Relaxed crystal structures

Gd2CrO6 (I-42m), relaxed in r2SCAN:
{"group": "I-42m", "cell": {"a": 4.108, "c": 14.981}, "sites": [["Gd", "4e", 0, 0, 0.3206], ["Cr", "2a", 0, 0, 0], ["O", "4d", 0, 0.5, 0.25], ["O", "8i", 0.2259, 0.2259, 0.0652]]}

K2CrO4 (P-3m1), relaxed in r2SCAN:
{"group": "P-3m1", "cell": {"a": 6.001, "c": 7.802}, "sites": [["K", "1a", 0, 0, 0], ["K", "1b", 0, 0, 0.5], ["K", "2d", "1/3", "2/3", 0.8274], ["Cr", "2d", "1/3", "2/3", 0.2933], ["O", "2d", "1/3", "2/3", 0.5009], ["O", "6i", 0.1848, 0.8152, 0.2197]]}

Cs2CrO4 (Cmc21), relaxed in r2SCAN:
{"group": "Cmc2_1", "cell": {"a": 6.243, "b": 11.569, "c": 8.388}, "sites": [["Cs", "4a", 0, 0.0298, 0.96], ["Cs", "4a", 0, 0.3469, 0.7746], ["Cr", "4a", 0, 0.3313, 0.2521], ["O", "4a", 0, 0.3911, 0.4296], ["O", "4a", 0, 0.1889, 0.2654], ["O", "8b", 0.2165, 0.3733, 0.1574]]}
